Relaxed structures: amorphous SiO2/HfO2 with an oxide layer of 75% Pa and 25% Ta

Each slab has the added oxide between SiO2 below and HfO2 above. Learned potentials melted, quenched and relaxed it. DFT then relaxed only its middle, for up to 12 steps.

A slab (Hf24O116Pa6Si24Ta2), relaxed in r2SCAN:
172
Lattice="10.5 0 0 0 10.5 0 0 0 30" pbc="T T F"
O 2.502 4.258 5.106
O 5.231 5.897 5.329
O 10.445 3.09 5.525
Si 3.899 4.96 5.756
O 7.493 2.953 5.95
O 7.966 6.501 5.985
Si 1.437 3.488 6.12
O 4.702 3.563 6.084
Si 9.06 3.06 6.465
Si 6.396 6.218 6.473
O 0.376 6.528 6.498
O 3.147 6.063 6.729
O 2.119 2.193 6.784
Si 6.14 3.351 6.833
Si 9.309 6.097 6.868
O 9.16 4.525 7.11
O 5.918 7.503 7.328
O 6.425 4.864 7.41
Si 1.668 5.991 7.419
O 9.197 1.808 7.499
O 1.319 4.409 7.479
O 5.834 2.175 7.902
O 3.481 0.656 8.148
O 5.696 10.062 8.067
Si 2.323 1.757 8.336
O 9.209 6.753 8.316
Si 6.169 8.598 8.488
Si 5.029 0.92 8.567
O 7.749 8.847 8.679
O 0.892 1.212 8.858
O 1.892 6.64 8.899
Si 9.854 1.72 8.981
O 2.951 2.791 9.423
Si 8.697 7.786 9.385
O 10.009 3.064 9.88
O 5.511 8.369 9.979
O 9.209 0.667 10.059
O 9.83 8.644 10.087
O 5.044 1.238 10.15
O 0.22 5.473 10.423
Si 1.582 6.332 10.449
O 8.136 4.502 10.515
O 5.593 5.623 10.493
O 7.787 7.057 10.517
Si 3.856 2.233 10.664
Si 9.721 4.289 10.889
O 2.886 5.513 10.945
Si 7.147 5.654 10.976
Si 9.285 9.872 11.041
O 4.534 3.484 11.357
Si 4.334 5.064 11.399
O 1.444 7.621 11.403
O 7.779 9.635 11.605
O 2.967 1.427 11.712
Pa 5.992 8.567 12.069
O 10.31 9.598 12.308
O 4.235 9.708 12.415
O 9.873 4.299 12.513
O 7.086 5.827 12.585
Si 0.461 8.106 12.622
O 4.618 5.511 12.929
O 9.812 6.96 12.854
Si 3.565 0.581 12.966
O 6.318 3.458 13.558
Si 6.05 5.041 13.61
Si 10.023 5.506 13.662
O 4.702 1.402 13.768
O 2.26 0.375 13.87
O 1.329 8.162 13.983
O 6.207 8.59 13.984
O 7.306 1.011 14.154
O 1.095 5.605 14.181
Si 6.069 2.054 14.374
O 8.971 5.351 14.864
O 6.179 5.701 15.019
Si 1.704 6.911 14.998
O 0.319 2.059 15.32
O 3.274 7.149 15.336
Ta 1.388 0.569 15.543
O 0.084 9.75 15.731
Pa 8.192 10.281 15.705
O 5.907 2.387 15.938
Pa 4.585 8.694 16.231
O 8.675 7.854 16.303
O 3.136 10.354 16.319
O 0.958 6.925 16.447
O 6.34 10.105 16.384
Pa 7.591 6.075 16.531
O 8.509 1.813 16.59
O 5.942 7.43 16.892
O 1.33 4.122 17.037
Hf 10.318 2.701 17.286
O 1.34 1.259 17.406
O 6.027 4.635 17.447
Hf 6.997 2.791 17.544
O 8.679 4.187 17.531
Hf 10.455 8.377 17.522
O 8.935 9.985 17.652
O 1.832 8.808 18.145
O 4.499 9.229 18.283
Hf 2.652 0.141 18.521
Pa 1.835 5.391 18.476
O 3.74 6.469 18.704
O 10.166 6.673 18.788
O 4.235 1.431 18.87
O 9.798 1.608 19.009
O 7.066 1.24 19.068
O 7.289 6.341 19.077
O 0.159 3.997 19.31
O 3.506 4.015 19.268
Hf 5.288 5.082 19.362
O 7.077 3.785 19.482
O 7.203 9.232 19.46
O 10.302 9.232 19.478
Hf 8.831 5.024 19.635
Ta 8.783 10.401 19.646
Hf 5.463 10.413 19.678
O 1.82 1.383 20.104
O 3.477 9.934 20.302
O 1.716 6.455 20.393
Pa 3.491 7.877 20.598
Hf 3.558 2.494 20.684
Hf 0.201 2.468 20.769
O 5.329 6.54 20.782
Hf 7.131 7.633 20.792
Hf 0.02 7.692 20.829
Hf 7.05 2.389 20.934
O 8.871 6.428 21.104
O 8.736 1.105 21.152
O 5.368 1.271 21.177
O 5.278 3.802 21.19
O 8.879 3.704 21.253
O 5.486 8.964 21.272
O 8.797 8.986 21.313
O 1.841 3.56 21.369
O 1.673 8.762 21.39
O 0.068 2.527 22.955
O 3.565 2.527 22.955
O 7.067 2.53 22.954
O 0.069 7.778 22.957
O 3.566 7.778 22.958
O 7.07 7.779 22.957
O 7.073 5.056 23.149
O 7.072 10.305 23.148
O 0.073 5.055 23.152
O 3.572 5.054 23.151
O 0.071 10.303 23.151
O 3.571 10.303 23.151
Hf 1.821 3.939 23.441
Hf 5.322 3.941 23.439
Hf 8.822 3.941 23.439
Hf 1.821 9.19 23.443
Hf 5.321 9.191 23.44
Hf 8.821 9.191 23.441
Hf 0.072 1.276 24.539
Hf 3.572 1.276 24.539
Hf 7.072 1.277 24.538
Hf 0.074 6.526 24.541
Hf 3.574 6.524 24.541
Hf 7.073 6.525 24.541
O 1.818 2.569 24.914
O 5.319 2.571 24.91
O 8.819 2.571 24.91
O 1.819 7.819 24.916
O 5.319 7.82 24.913
O 8.821 7.82 24.915
O 1.822 0.128 24.965
O 5.323 0.129 24.964
O 8.821 0.129 24.965
O 1.824 5.377 24.966
O 5.324 5.379 24.965
O 8.823 5.379 24.965

A slab (Hf24O116Pa6Si24Ta2), relaxed in r2SCAN:
172
Lattice="10.5 0 0 0 10.5 0 0 0 30" pbc="T T F"
O 4.016 4.548 5.496
O 1.372 5.433 5.615
O 9.2 5.596 5.568
O 5.059 8.904 5.577
O 6.581 5.103 5.702
O 3.246 7.139 5.675
O 7.426 7.683 5.741
O 7.062 10.428 5.814
O 5.934 2.507 5.86
O 8.515 2.015 5.963
O 2.529 9.743 5.954
O 0.161 3.307 6.136
Si 2.9 5.617 6.083
Si 5.436 4.038 6.167
Si 7.759 6.128 6.15
Si 3.629 8.592 6.247
Si 6.535 8.962 6.243
O 0.315 0.647 6.266
Si 0.003 4.905 6.289
Si 7.073 1.446 6.393
Si 9.963 1.967 6.666
Si 1.467 10.311 7.039
O 2.956 5.472 7.709
O 5.168 4.098 7.782
O 7.894 6.068 7.761
O 0.84 8.974 7.757
O 10.377 5.223 7.888
O 3.792 8.636 7.883
O 6.391 8.9 7.882
O 7.075 1.338 8.012
O 2.117 0.875 8.112
O 5.305 6.587 8.242
O 9.82 1.981 8.286
Si 4.356 5.309 8.507
O 4.625 1.343 8.591
Si 5.158 8.145 8.624
Si 9.157 5.873 8.741
O 9.675 7.375 9.115
Si 0.047 8.714 9.147
Si 3.188 1.131 9.295
Si 6.071 1.433 9.284
O 9.581 10.004 9.299
Si 9.669 1.082 9.628
O 4.323 5.114 10.115
O 8.67 5.231 10.119
O 6.128 0.025 10.209
O 2.777 2.392 10.225
O 4.998 8.269 10.193
O 3.438 10.399 10.343
O 1.1 8.639 10.377
O 0.465 1.404 10.511
O 6.159 2.434 10.538
O 8.474 1.372 10.664
Si 4.819 9.732 10.824
Si 1.504 2.41 11.238
O 1.017 3.964 11.339
Si 4.976 5.222 11.614
Si 8.091 5.555 11.604
O 6.606 4.94 11.693
O 0.708 6.573 11.892
Si 1.109 8.169 11.925
Pa 7.033 1.192 12.21
O 8.159 7.043 12.226
Si 0.415 5.063 12.345
O 4.748 6.675 12.263
O 5.085 9.7 12.394
O 4.215 4.107 12.522
O 9.264 4.754 12.493
O 2.568 8.347 12.611
O 1.569 1.704 12.68
O 0.021 9.057 12.755
O 7.97 9.988 13.061
O 8.666 2.192 13.421
O 5.673 2.153 13.498
Ta 4.307 8.139 13.49
Pa 10.464 0.585 13.7
Si 4.631 3.343 13.901
O 0.834 4.859 13.885
Pa 8.247 8.003 14.161
O 6.204 7.727 14.322
O 3.364 2.845 14.739
O 3.564 6.812 14.697
Pa 9.226 3.799 14.82
O 5.46 4.43 14.818
O 0.25 2.416 14.931
O 10.321 7.409 14.903
O 4.149 9.379 14.913
O 1.481 0.077 14.964
O 8.248 5.83 15.003
O 9.162 0.098 15.379
Pa 1.504 6.339 15.523
Hf 2.293 1.632 15.881
O 6.622 0.257 15.963
O 10.349 4.91 16.231
Pa 5.149 5.896 16.259
Si 8.098 0.801 16.408
O 8.221 2.454 16.51
O 2.858 5.434 16.587
O 8.069 8.046 16.645
Hf 4.99 9.875 16.626
O 3.797 0.882 16.934
O 5.044 7.723 17.028
Hf 8.976 6.239 17.086
O 1.199 2.205 17.397
O 7.459 5.017 17.373
O 0.488 7.196 17.508
O 5.081 4.38 17.78
O 8.345 0.262 17.91
Hf 7.845 8.895 18.476
O 9.674 4.647 18.618
O 2.189 9.651 18.602
O 5.936 9.742 18.583
Hf 7.75 3.462 18.696
Hf 0.578 3.08 18.988
O 2.415 4.045 18.979
Ta 1.094 8.169 19.032
O 9.828 9.211 18.99
O 8.437 7.002 19.092
Hf 4.332 3.365 19.233
O 2.727 7.127 19.234
O 9.192 2.181 19.407
O 6.253 2.282 19.372
O 3.956 1.51 19.907
Hf 9.66 0.346 20.2
Hf 5.78 0.393 20.214
O 0.957 1.501 20.184
Hf 2.527 0.173 20.285
Hf 2.34 5.57 20.336
Hf 9.379 5.7 20.334
O 0.562 6.892 20.422
O 7.833 4.386 20.544
O 7.725 9.996 20.566
O 0.614 4.385 20.772
O 4.155 4.557 20.761
O 0.824 9.539 20.82
O 4.258 9.675 20.816
O 2.469 0.366 22.417
O 5.972 0.364 22.415
O 9.469 0.365 22.419
O 2.47 5.613 22.405
O 5.972 5.614 22.404
O 9.47 5.613 22.404
O 2.47 3.085 22.604
O 5.968 3.086 22.605
O 9.469 3.086 22.606
O 2.47 8.339 22.609
O 5.969 8.338 22.608
O 9.47 8.338 22.61
Hf 0.72 4.2 22.886
Hf 4.219 4.199 22.888
Hf 7.718 4.2 22.887
Hf 0.72 9.453 22.901
Hf 4.221 9.451 22.899
Hf 7.72 9.452 22.9
Hf 2.47 1.616 23.999
Hf 5.969 1.614 23.998
Hf 9.468 1.618 24
Hf 2.469 6.861 23.991
Hf 5.969 6.861 23.991
Hf 9.469 6.86 23.991
O 0.721 0.319 24.376
O 4.224 0.317 24.373
O 7.718 0.319 24.375
O 0.72 2.761 24.416
O 4.218 2.759 24.419
O 7.717 2.761 24.417
O 0.719 5.565 24.361
O 4.221 5.565 24.361
O 7.722 5.566 24.361
O 0.72 8.005 24.42
O 4.218 8.005 24.421
O 7.717 8.006 24.42

A slab (Hf24O116Pa6Si24Ta2), relaxed in r2SCAN:
172
Lattice="10.5 0 0 0 10.5 0 0 0 30" pbc="T T F"
O 6.726 3.791 5.216
O 4.233 2.712 5.286
O 1.91 1.123 5.675
O 9.252 4.657 5.712
Si 5.255 3.833 5.901
O 4.84 5.424 5.88
O 0.233 6.815 6.029
O 0.331 9.541 6.051
Si 3.357 1.663 6.202
Si 7.985 3.82 6.244
O 4.16 0.255 6.43
O 8.543 8.26 6.505
O 8.288 2.269 6.562
Si 10.364 5.351 6.667
Si 10.164 8.204 6.664
Si 1.011 0.326 6.777
O 1.026 4.237 6.81
O 6.202 9.382 6.904
O 4.175 7.852 7.036
Si 4.406 6.244 7.246
Si 4.647 9.438 7.283
O 10.489 1.35 7.482
O 2.946 2.609 7.483
O 5.408 3.419 7.498
O 7.623 4.59 7.634
O 3.037 5.492 7.636
Si 7.622 9.087 7.558
Si 8.918 1.454 7.801
Si 2.288 4.052 7.811
O 8.337 10.475 7.894
O 1.908 10.267 8.001
O 9.9 5.67 8.2
O 10.433 8.205 8.278
Si 6.268 4.406 8.487
O 5.475 5.844 8.454
O 4.267 9.809 8.824
O 7.386 8.302 8.943
O 8.599 2.178 9.198
Si 10.288 6.881 9.206
O 1.589 3.788 9.258
Si 2.788 10.33 9.33
O 1.284 6.582 9.817
O 2.649 1.286 10.022
O 6.298 3.803 9.997
O 9.291 7.364 10.388
Si 8.156 8.553 10.4
O 2.174 9.275 10.398
O 8.72 10.103 10.528
Si 8.757 1.265 10.596
Pa 1.619 2.836 11.071
O 10.191 1.789 11.175
Si 1.922 6.083 11.219
O 7.376 1.694 11.297
Si 6.258 2.859 11.348
O 2.797 4.728 11.336
O 4.838 2.038 11.444
O 7.278 8.197 11.729
O 0.52 5.578 11.941
O 2.793 7.299 11.943
Si 2.596 8.95 11.912
O 3.823 10.014 12.266
Si 3.996 1.162 12.533
O 2.527 1.857 12.677
O 6.502 3.737 12.693
O 1.444 9.207 13.001
Si 7.008 8.306 13.335
Si 0.099 5.559 13.506
O 8.542 2.159 13.562
O 9.072 5.03 13.62
O 5.456 7.876 13.778
O 7.103 9.885 13.786
O 4.731 1.255 13.952
O 0.218 7.055 14.054
Ta 7.785 3.832 14.202
O 1.042 4.445 14.163
Si 0.747 8.566 14.328
O 7.922 7.467 14.373
O 3.817 3.971 14.738
Pa 4.473 5.8 14.742
O 10.079 9.578 14.721
O 6.569 5.15 15.012
Pa 9.045 0.928 15.139
Pa 5.311 10.088 15.102
O 1.936 8.328 15.434
O 0.509 1.842 15.455
O 8.335 3.138 15.898
Pa 1.828 3.444 15.908
O 6.825 0.896 16.036
O 2.557 5.822 16.029
Hf 7.249 7.047 16.195
O 5.196 6.715 16.35
O 6.415 8.954 16.45
O 4.05 0.022 16.67
Si 1.944 7.226 16.679
O 0.297 4.084 17.056
O 9.129 0.327 17.158
O 0.485 7.053 17.311
O 8.55 8.146 17.326
O 3.399 2.869 17.449
O 8.145 5.685 17.479
O 3.027 7.759 17.728
Hf 7.009 0.076 17.909
Pa 8.925 3.917 18.273
Hf 3.559 0.758 18.463
O 1.56 0.957 18.676
O 5.574 1.326 18.705
O 6.374 3.854 18.747
Ta 9.579 7.466 18.682
O 5.857 9.069 18.933
Hf 9.989 0.539 18.978
O 8.076 1.671 19.009
Hf 4.298 3.818 19.014
O 0.267 9.032 19.008
O 10.341 2.57 19.195
O 4.921 5.84 19.157
O 10.145 5.65 19.255
Hf 4.247 7.744 19.258
O 8.386 9.784 19.516
O 2.453 4.443 19.604
O 3.322 9.664 19.759
O 7.972 7.126 19.93
O 3.496 2.153 20.058
Hf 6.691 2.282 20.368
Hf 1.525 2.373 20.43
O 8.073 4.048 20.424
Hf 6.641 5.516 20.368
O 2.67 7.268 20.459
Hf 1.243 5.691 20.564
Hf 1.572 9.043 20.581
Hf 6.948 8.993 20.625
O 0.512 0.455 20.969
O 5.408 3.868 21.025
O 5.597 7.44 21.037
O 0.23 7.491 21.046
O 6.153 0.387 21.066
O 0.486 3.931 21.173
O 1.566 2.172 22.679
O 6.816 2.175 22.678
O 1.563 5.663 22.68
O 6.815 5.665 22.68
O 1.562 9.164 22.677
O 6.812 9.168 22.675
O 4.288 2.165 22.879
O 9.537 2.167 22.873
O 4.286 5.663 22.88
O 9.536 5.666 22.876
O 4.284 9.161 22.873
O 9.535 9.167 22.867
Hf 0.149 0.416 23.159
Hf 5.397 0.413 23.16
Hf 0.152 3.916 23.163
Hf 5.403 3.915 23.167
Hf 0.149 7.415 23.16
Hf 5.398 7.413 23.163
Hf 2.814 2.163 24.266
Hf 8.064 2.165 24.263
Hf 2.812 5.66 24.268
Hf 8.064 5.665 24.265
Hf 2.811 9.159 24.264
Hf 8.063 9.165 24.259
O 1.516 0.417 24.633
O 6.767 0.419 24.632
O 1.519 3.915 24.641
O 6.77 3.918 24.642
O 1.515 7.412 24.636
O 6.768 7.42 24.634
O 3.956 0.407 24.686
O 9.208 0.413 24.684
O 3.962 3.911 24.692
O 9.211 3.914 24.686
O 3.957 7.413 24.691
O 9.208 7.419 24.685

A slab (Hf24O116Pa6Si24Ta2), relaxed in r2SCAN:
172
Lattice="10.5 0 0 0 10.5 0 0 0 30" pbc="T T F"
O 2.177 1.953 5.061
O 4.917 3.121 5.324
O 10.025 1.533 5.479
O 7.594 2.522 5.576
O 1.139 9.95 5.581
O 7.888 10.375 5.708
Si 1.027 1.058 5.84
Si 3.613 2.255 5.834
O 4.228 0.771 6.008
Si 8.544 1.323 6.124
O 7.317 7.693 6.106
Si 6.32 3.353 6.16
O 6.665 4.953 6.168
O 0.892 7.412 6.32
O 9.104 5.886 6.441
O 3.289 8.769 6.459
Si 1.653 8.799 6.629
O 0.946 4.78 6.662
Si 7.544 6.204 6.748
Si 7.343 9.203 6.709
Si 0.102 6.146 6.97
Si 4.272 9.977 6.978
O 3.107 3.1 7.135
O 5.803 9.532 7.1
O 1.308 1.248 7.445
O 6.145 2.661 7.639
Si 2.081 4.221 7.67
O 8.712 1.345 7.769
O 3.034 5.487 8.025
O 8.376 9.32 7.989
O 1.35 9.315 8.17
O 7.179 6.339 8.327
O 3.615 0.023 8.363
O 10.498 6.438 8.55
Si 2.012 0.276 8.557
Si 8.544 0.18 8.893
O 1.262 3.617 8.941
O 4.869 7.037 9.079
Si 6.249 2.192 9.243
Si 3.491 6.302 9.345
O 7.033 0.752 9.355
Si 6.389 6.913 9.6
O 2.281 7.327 9.646
O 4.72 2.018 9.829
Si 0.775 6.807 9.907
O 2.213 0.803 10.082
O 6.715 8.4 10.126
O 6.997 3.241 10.249
O 9.315 10.425 10.286
Si 1.003 3.811 10.502
Si 3.823 0.908 10.608
O 3.656 5.372 10.615
O 4.669 10.03 10.623
O 0.828 5.414 10.81
O 6.711 5.974 10.873
O 0.096 7.861 10.885
O 10.221 3.007 11.112
Si 5.9 9.229 11.275
O 2.205 3.326 11.433
Si 8.678 10.288 11.816
O 7.082 10.161 11.891
Pa 7.144 4.36 12.111
O 3.646 1.212 12.204
O 5.084 4.024 12.32
O 5.197 8.309 12.403
O 9.039 1.197 12.566
Si 10.237 2.306 12.589
Pa 3.186 4.789 12.584
O 9.417 9.221 12.762
O 2.602 6.939 12.941
Pa 0.476 7.822 12.987
O 1.05 1.604 13.172
O 9.721 6.124 13.244
O 6.921 2.646 13.334
O 2.157 9.47 13.317
O 9.527 3.343 13.639
Ta 2.746 0.865 13.836
Hf 3.841 8.312 13.837
O 6.757 5.538 14.004
O 1.584 4.581 14.088
O 3.335 2.544 14.595
O 4.318 10.236 14.578
O 7.138 10.31 14.728
Pa 7.982 1.825 14.829
O 4.173 5.347 14.839
O 0.56 7.241 15.048
Pa 9.994 5.121 15.101
O 5.435 7.677 15.134
Si 5.697 6.022 15.153
O 1.865 0.489 15.6
Hf 2.77 3.97 15.817
O 2.979 8.165 15.825
O 9.719 1.017 15.928
O 6.116 1.677 16.092
O 0.959 2.972 16.222
O 8.575 3.383 16.164
Pa 5.853 9.922 16.167
Si 0.764 1.338 16.34
O 8.777 6.012 16.379
O 1.47 5.487 16.548
O 6.055 5.56 16.663
Ta 1.644 7.387 16.749
O 7.797 9.096 16.936
O 0.208 8.578 17.213
O 3.94 3.737 17.482
Si 9.153 8.74 17.714
O 4.632 0.512 17.765
O 0.641 1.25 17.97
Hf 5.628 2.371 17.982
Hf 9.35 2.519 18.027
O 7.609 1.55 18.115
Hf 7.683 5.625 18.126
O 2.786 6.834 18.349
O 8.899 7.328 18.535
Hf 4.573 5.485 18.56
O 9.072 4.297 18.658
O 5.986 6.906 18.744
O 6.166 4.203 18.793
O 9.37 9.863 18.887
O 2.454 9.466 19.142
O 6.067 9.603 19.381
Hf 0.866 0.174 19.738
Hf 7.691 0.242 19.811
Hf 4.154 10.444 19.774
O 5.797 1.631 19.894
O 2.53 1.383 20.027
O 9.484 1.668 19.952
Hf 2.406 7.562 20.305
O 4.055 5.801 20.458
O 7.754 6.131 20.543
Hf 9.552 7.489 20.477
Hf 6.2 7.819 20.51
O 0.725 6.169 20.574
O 0.645 8.739 20.588
O 4.215 8.524 20.707
O 7.956 8.813 20.812
O 4.207 3.323 21.524
O 0.735 3.359 21.492
O 7.718 3.372 21.511
O 4.294 0.721 21.712
O 0.668 0.792 21.707
O 7.668 0.873 21.717
Hf 2.468 2.346 21.895
Hf 5.958 2.393 21.923
Hf 9.478 2.413 21.934
O 2.454 6.797 22.319
O 5.956 6.796 22.313
O 9.468 6.793 22.318
Hf 0.726 5.26 22.517
Hf 4.226 5.263 22.516
Hf 7.731 5.261 22.515
O 2.475 4.274 23.014
O 5.976 4.277 23.013
O 9.474 4.27 23.023
O 2.459 9.368 22.995
O 5.964 9.369 22.984
O 9.459 9.364 22.998
Hf 0.705 10.466 23.543
Hf 4.206 10.469 23.533
Hf 7.707 10.468 23.544
O 2.465 1.304 23.698
O 5.963 1.304 23.7
O 9.466 1.3 23.716
Hf 2.462 7.7 24.124
Hf 5.962 7.705 24.119
Hf 9.465 7.696 24.126
O 0.716 6.445 24.263
O 4.215 6.449 24.256
O 7.716 6.451 24.254
O 0.711 8.886 24.844
O 4.218 8.891 24.836
O 7.705 8.889 24.844

A slab (Hf24O116Pa6Si24Ta2), relaxed in r2SCAN:
172
Lattice="10.5 0 0 0 10.5 0 0 0 30" pbc="T T F"
O 4.544 0.043 5.537
O 7.251 0.693 5.453
O 0.292 7.362 5.484
O 1.915 9.595 5.609
O 9.718 9.804 5.569
O 3.735 7.748 5.678
O 5.562 2.706 5.927
O 0.119 4.393 5.902
Si 5.759 1.071 6.09
Si 0.486 8.895 6.053
Si 3.477 9.357 6.059
Si 8.717 0.44 6.185
O 9.642 1.796 6.183
O 4.323 5.068 6.183
Si 0.344 5.976 6.38
Si 3.5 6.407 6.64
Si 5.507 4.121 6.799
Si 10.071 3.192 6.896
O 6.832 5.11 6.93
O 1.92 6.02 6.858
O 9.479 6.137 7.31
O 5.866 0.78 7.686
O 8.721 3.647 7.661
O 0.529 8.757 7.688
O 3.595 9.379 7.687
O 8.28 10.356 7.656
Si 8.234 5.179 7.797
O 0.654 3.058 8.112
O 4.152 6.838 8.067
O 6.113 8.684 8.073
O 5.189 3.599 8.307
Si 6.819 10.139 8.34
Si 4.563 8.34 8.491
O 0.574 0.648 8.684
Si 0.458 9.596 9.06
O 7.957 5.595 9.347
Si 0.834 2.099 9.375
O 2.268 2.548 9.939
Si 5.416 3.363 9.891
O 6.94 10.194 9.929
O 1.717 9.105 9.96
O 9.665 9.218 9.951
O 4.425 8.56 10.055
O 7.004 3.371 10.264
O 4.729 1.995 10.434
O 10.301 2.209 10.629
Si 7.771 4.738 10.717
O 4.721 4.535 10.796
Si 3.252 1.994 11.103
O 2.705 0.528 11.392
O 9.196 4.439 11.441
Si 9.783 8.657 11.485
Si 1.966 9.633 11.463
Si 7.063 9.91 11.49
O 10.222 7.122 11.559
Si 4.466 8.366 11.638
O 6.865 5.497 11.824
Si 10.016 3.119 11.94
O 4.62 6.835 12.027
O 8.23 8.851 12.017
O 7.468 0.807 12.102
Si 5.26 5.347 12.107
O 0.471 9.67 12.149
O 5.705 9.287 12.155
O 3.017 8.722 12.264
O 3.21 2.736 12.531
O 0.869 3.724 12.625
O 9.187 2.399 13.098
Si 7.924 1.448 13.518
Pa 0.02 6.189 13.541
Si 1.972 2.869 13.601
O 4.732 4.892 13.557
O 2.156 6.408 13.758
O 1.293 1.423 13.871
O 6.653 2.28 13.988
O 10.065 8.187 14.044
O 8.479 6.163 14.295
O 5.891 7.111 14.342
O 8.534 0.28 14.512
Ta 3.868 6.476 14.59
Pa 7.566 8.074 14.693
O 10.497 4.653 14.922
O 2.432 3.593 14.952
O 3.835 8.283 15.038
Pa 0.448 10.297 15.003
O 4.405 1.09 15.511
Pa 5.423 2.802 15.688
O 6.684 4.444 15.718
O 6.453 9.535 15.822
O 2.157 9.995 15.969
O 3.338 5.803 16.213
O 9.587 9.092 16.318
Hf 4.304 9.71 16.332
O 10.114 1.097 16.487
Hf 1.416 4.617 16.517
Pa 8.545 5.067 16.483
O 6.921 1.739 16.611
O 0.005 6.373 16.642
O 7.511 7.064 16.597
Hf 8.131 0.183 16.814
O 10.061 3.765 17.286
O 1.891 2.916 17.712
O 4.745 8.395 17.846
Hf 10.057 7.914 17.917
O 4.676 3.023 18.009
O 4.394 0.409 18.214
O 7.975 9.231 18.208
O 7.478 4.552 18.267
O 1.868 5.554 18.318
O 1.528 8.282 18.329
Hf 10.477 1.979 18.403
O 1.588 0.677 18.617
O 8.645 1.156 18.563
O 5.092 6.052 18.626
O 8.774 6.564 18.718
Hf 3.229 7.15 18.716
Hf 6.786 7.257 18.656
Ta 3.235 1.91 18.755
O 10.328 3.46 19.814
Pa 5.42 4.311 19.82
O 10.081 8.849 19.787
Hf 8.681 4.805 20.018
Hf 1.438 9.713 20.004
Hf 4.991 9.926 20.008
Hf 8.476 10.234 20.007
O 3.18 3.325 20.077
Hf 1.525 4.681 20.087
O 3.293 8.694 20.112
O 6.462 8.54 20.151
O 7.018 3.404 20.436
O 6.916 5.972 20.423
O 6.667 0.603 20.476
O 10.303 0.749 20.461
O 3.344 0.808 20.474
O 10.396 5.89 20.542
O 3.161 6.021 20.458
O 1.541 4.824 22.13
O 5.041 4.822 22.128
O 8.538 4.825 22.131
O 1.543 10.075 22.127
O 5.04 10.071 22.129
O 8.538 10.074 22.126
O 1.541 2.101 22.323
O 5.04 2.098 22.323
O 8.54 2.101 22.322
O 1.54 7.35 22.321
O 5.04 7.347 22.323
O 8.539 7.349 22.322
Hf 3.289 0.984 22.614
Hf 6.79 0.984 22.613
Hf 10.29 0.987 22.61
Hf 3.289 6.233 22.611
Hf 6.789 6.233 22.614
Hf 10.289 6.235 22.614
Hf 1.541 3.57 23.714
Hf 5.041 3.569 23.712
Hf 8.54 3.569 23.714
Hf 1.541 8.82 23.71
Hf 5.04 8.817 23.712
Hf 8.54 8.82 23.71
O 3.29 2.42 24.141
O 6.791 2.42 24.14
O 10.29 2.422 24.138
O 3.291 4.861 24.085
O 6.788 4.86 24.086
O 10.29 4.863 24.087
O 3.289 7.669 24.136
O 6.79 7.67 24.139
O 10.29 7.673 24.138
O 3.289 10.11 24.086
O 6.79 10.111 24.085
O 10.289 10.113 24.08
